Relaxed structures from a DFT study of the reaction BH3(g) → BH2* + H* (dissociative adsorption) at the two atoms of one dimer (bare Ge and bare Ge) on otherwise Cl-covered Ge(001)-2×1

They can include metastable forms and reference structures, such as a clean host or a free molecule. Learned potentials proposed many of the starting structures, and made any amorphous part.

A slab (BCl14Ge112H35), relaxed in r2SCAN+rVV10 with the first 64 atoms held:
162
Lattice="16.001 0 0 0 16.001 0 0 0 25" pbc="T T F"
H 2 0.829 6
H 6 0.829 6
H 10.001 0.829 6
H 14.001 0.829 6
H 2 3.171 6
H 6 3.171 6
H 10.001 3.171 6
H 14.001 3.171 6
H 2 4.829 6
H 6 4.829 6
H 10.001 4.829 6
H 14.001 4.829 6
H 2 7.171 6
H 6 7.171 6
H 10.001 7.171 6
H 14.001 7.171 6
H 2 8.83 6
H 6 8.83 6
H 10.001 8.83 6
H 14.001 8.83 6
H 2 11.172 6
H 6 11.172 6
H 10.001 11.172 6
H 14.001 11.172 6
H 2 12.83 6
H 6 12.83 6
H 10.001 12.83 6
H 14.001 12.83 6
H 2 15.172 6
H 6 15.172 6
H 10.001 15.172 6
H 14.001 15.172 6
Ge 2 2 7
Ge 6 2 7
Ge 10.001 2 7
Ge 14.001 2 7
Ge 2 6 7
Ge 6 6 7
Ge 10.001 6 7
Ge 14.001 6 7
Ge 2 10.001 7
Ge 6 10.001 7
Ge 10.001 10.001 7
Ge 14.001 10.001 7
Ge 2 14.001 7
Ge 6 14.001 7
Ge 10.001 14.001 7
Ge 14.001 14.001 7
Ge 0 2 8.414
Ge 4 2 8.414
Ge 8.001 2 8.414
Ge 12.001 2 8.414
Ge 0 6 8.414
Ge 4 6 8.414
Ge 8.001 6 8.414
Ge 12.001 6 8.414
Ge 0 10.001 8.414
Ge 4 10.001 8.414
Ge 8.001 10.001 8.414
Ge 12.001 10.001 8.414
Ge 0 14.001 8.414
Ge 4 14.001 8.414
Ge 8.001 14.001 8.414
Ge 12.001 14.001 8.414
Ge 4.027 0 9.823
Ge 7.975 0 9.825
Ge 12.024 0 9.825
Ge 15.972 0 9.825
Ge 4.031 4.002 9.826
Ge 7.969 3.996 9.816
Ge 12.031 3.997 9.818
Ge 15.973 4.001 9.824
Ge 4.031 8 9.825
Ge 7.977 8.001 9.827
Ge 12.02 8 9.824
Ge 15.973 8.001 9.825
Ge 4.031 11.999 9.826
Ge 7.969 12.005 9.816
Ge 12.031 12.004 9.818
Ge 15.973 12 9.824
Ge 9.998 3.985 11.139
Ge 9.998 12.016 11.138
Ge 2 -0.001 11.161
Ge 9.999 0 11.17
Ge 2 4 11.161
Ge 2.001 8 11.16
Ge 10 8 11.175
Ge 2 12 11.161
Ge 6 0 11.309
Ge 13.997 0 11.312
Ge 6.006 4.007 11.315
Ge 13.998 4.002 11.312
Ge 6.003 8.001 11.314
Ge 13.994 8 11.309
Ge 6.006 11.994 11.315
Ge 13.998 11.999 11.312
Ge 2 2 12.537
Ge 9.998 2.004 12.538
Ge 2.001 6 12.536
Ge 9.992 5.971 12.517
Ge 2.001 10 12.537
Ge 9.991 10.03 12.517
Ge 2 14 12.538
Ge 9.998 13.997 12.538
Ge 6 2.001 12.764
Ge 13.999 2.001 12.77
Ge 6.025 6.005 12.779
Ge 13.998 6.005 12.772
Ge 6.025 9.996 12.779
Ge 13.999 9.996 12.772
Ge 6 14 12.764
Ge 13.998 13.999 12.77
Ge 0.089 1.999 14.08
Ge 3.911 2 14.08
Ge 8.085 2.003 14.083
Ge 11.908 2.001 14.087
Ge 0.092 6.003 14.086
Ge 3.92 5.998 14.071
Ge 8.12 6.044 14.096
Ge 11.893 5.96 14.074
Ge 0.092 9.997 14.086
Ge 3.92 10.003 14.072
Ge 8.12 9.956 14.095
Ge 11.893 10.041 14.073
Ge 0.089 14 14.08
Ge 3.912 14 14.081
Ge 8.085 13.997 14.083
Ge 11.908 14 14.086
Ge 11.041 8.001 15.085
Ge 0.739 -0.001 15.336
Ge 3.26 0 15.336
Ge 8.733 0 15.336
Ge 11.254 0 15.337
Ge 0.742 3.998 15.335
Ge 3.263 4.003 15.334
Ge 8.713 4.014 15.333
Ge 0.757 8 15.342
Ge 3.278 8.001 15.323
Ge 0.742 12.001 15.336
Ge 3.263 11.998 15.334
Ge 8.713 11.985 15.332
Ge 11.232 3.986 15.353
Ge 11.232 12.015 15.353
Ge 8.561 8.001 15.505
H 11.28 8.002 16.752
B 9.93 8.006 17.137
Cl 4.058 7.999 17.331
Cl 3.998 0 17.357
Cl 8.005 -0.001 17.36
Cl 11.982 0.001 17.362
Cl 15.996 -0.001 17.354
Cl 0.004 3.997 17.357
Cl 3.993 4.003 17.357
Cl 7.977 4.036 17.358
Cl 11.987 4.051 17.37
Cl 0.045 8 17.376
Cl 0.008 12.002 17.359
Cl 3.992 11.998 17.359
Cl 7.976 11.963 17.357
Cl 11.988 11.952 17.369
H 9.896 6.952 17.696
H 9.896 9.066 17.684

A slab (BCl14Ge112H35), relaxed in r2SCAN+rVV10 with the first 64 atoms held:
162
Lattice="16.001 0 0 0 16.001 0 0 0 25" pbc="T T F"
H 2 0.829 6
H 6 0.829 6
H 10.001 0.829 6
H 14.001 0.829 6
H 2 3.171 6
H 6 3.171 6
H 10.001 3.171 6
H 14.001 3.171 6
H 2 4.829 6
H 6 4.829 6
H 10.001 4.829 6
H 14.001 4.829 6
H 2 7.171 6
H 6 7.171 6
H 10.001 7.171 6
H 14.001 7.171 6
H 2 8.83 6
H 6 8.83 6
H 10.001 8.83 6
H 14.001 8.83 6
H 2 11.172 6
H 6 11.172 6
H 10.001 11.172 6
H 14.001 11.172 6
H 2 12.83 6
H 6 12.83 6
H 10.001 12.83 6
H 14.001 12.83 6
H 2 15.172 6
H 6 15.172 6
H 10.001 15.172 6
H 14.001 15.172 6
Ge 2 2 7
Ge 6 2 7
Ge 10.001 2 7
Ge 14.001 2 7
Ge 2 6 7
Ge 6 6 7
Ge 10.001 6 7
Ge 14.001 6 7
Ge 2 10.001 7
Ge 6 10.001 7
Ge 10.001 10.001 7
Ge 14.001 10.001 7
Ge 2 14.001 7
Ge 6 14.001 7
Ge 10.001 14.001 7
Ge 14.001 14.001 7
Ge 0 2 8.414
Ge 4 2 8.414
Ge 8.001 2 8.414
Ge 12.001 2 8.414
Ge 0 6 8.414
Ge 4 6 8.414
Ge 8.001 6 8.414
Ge 12.001 6 8.414
Ge 0 10.001 8.414
Ge 4 10.001 8.414
Ge 8.001 10.001 8.414
Ge 12.001 10.001 8.414
Ge 0 14.001 8.414
Ge 4 14.001 8.414
Ge 8.001 14.001 8.414
Ge 12.001 14.001 8.414
Ge 4.025 0 9.821
Ge 7.969 0 9.823
Ge 12.027 0 9.822
Ge 15.973 0 9.823
Ge 4.031 4 9.823
Ge 7.97 4.006 9.831
Ge 12.027 3.999 9.819
Ge 15.979 4.001 9.824
Ge 4.028 8 9.822
Ge 7.956 8.001 9.822
Ge 12.028 8.001 9.816
Ge 15.981 8.001 9.821
Ge 4.031 12 9.823
Ge 7.971 11.996 9.831
Ge 12.028 12.002 9.819
Ge 15.98 12 9.824
Ge 9.996 8.001 11.14
Ge 1.999 0 11.161
Ge 9.999 0 11.157
Ge 2.006 4.004 11.164
Ge 10.009 3.998 11.164
Ge 2.005 8.001 11.165
Ge 2.007 11.998 11.163
Ge 10.008 12.003 11.164
Ge 5.994 0 11.309
Ge 13.999 0 11.308
Ge 5.993 4.012 11.322
Ge 13.998 3.992 11.3
Ge 5.987 8.001 11.322
Ge 14.002 8.001 11.294
Ge 5.994 11.989 11.322
Ge 13.998 12.009 11.3
Ge 2 2.001 12.536
Ge 9.998 1.996 12.537
Ge 2.013 6.003 12.545
Ge 9.969 6.018 12.53
Ge 2.013 9.999 12.544
Ge 9.968 9.984 12.532
Ge 2 14.001 12.536
Ge 9.998 14.006 12.537
Ge 14.003 5.999 12.74
Ge 14.004 10.002 12.74
Ge 5.995 2.001 12.763
Ge 14 1.999 12.766
Ge 6.001 6.009 12.792
Ge 6.002 9.993 12.792
Ge 5.995 14.001 12.763
Ge 14 14.002 12.766
Ge 0.088 2 14.078
Ge 3.908 2.002 14.083
Ge 8.082 2.002 14.075
Ge 11.91 2 14.08
Ge 0.081 5.989 14.056
Ge 3.909 6.017 14.118
Ge 11.929 5.999 14.077
Ge 8.093 6.087 14.098
Ge 8.092 9.91 14.101
Ge 0.081 10.012 14.056
Ge 3.909 9.985 14.118
Ge 11.931 10.004 14.078
Ge 0.088 14.001 14.078
Ge 3.908 14 14.082
Ge 8.083 13.996 14.075
Ge 11.91 14.003 14.08
Ge 10.961 8.002 15.056
Ge 0.737 0 15.334
Ge 3.258 0.001 15.336
Ge 8.728 -0.001 15.333
Ge 11.251 0.001 15.339
Ge 0.734 4.001 15.332
Ge 3.256 4.001 15.344
Ge 8.696 4.033 15.299
Ge 11.214 4.003 15.312
Ge 0.679 8 15.297
Ge 0.734 12 15.332
Ge 3.257 12.002 15.343
Ge 8.696 11.966 15.302
Ge 11.214 12.002 15.312
Ge 3.192 8.001 15.388
Ge 8.452 7.996 15.634
H 6.216 7.967 16.076
B 6.921 8.015 17.086
Cl 8.015 3.989 17.34
Cl 15.982 4.009 17.348
Cl 11.974 4.073 17.328
Cl 15.824 8.001 17.276
Cl 11.977 11.931 17.328
Cl 8.025 12.029 17.345
Cl 15.982 11.992 17.347
Cl 3.991 0.001 17.358
Cl 7.99 0.002 17.352
Cl 11.985 0 17.361
Cl 15.993 0 17.352
Cl 3.985 3.988 17.366
Cl 3.987 12.017 17.364
Cl 3.627 8.003 17.491
H 6.957 9.082 17.625
H 6.98 6.997 17.71
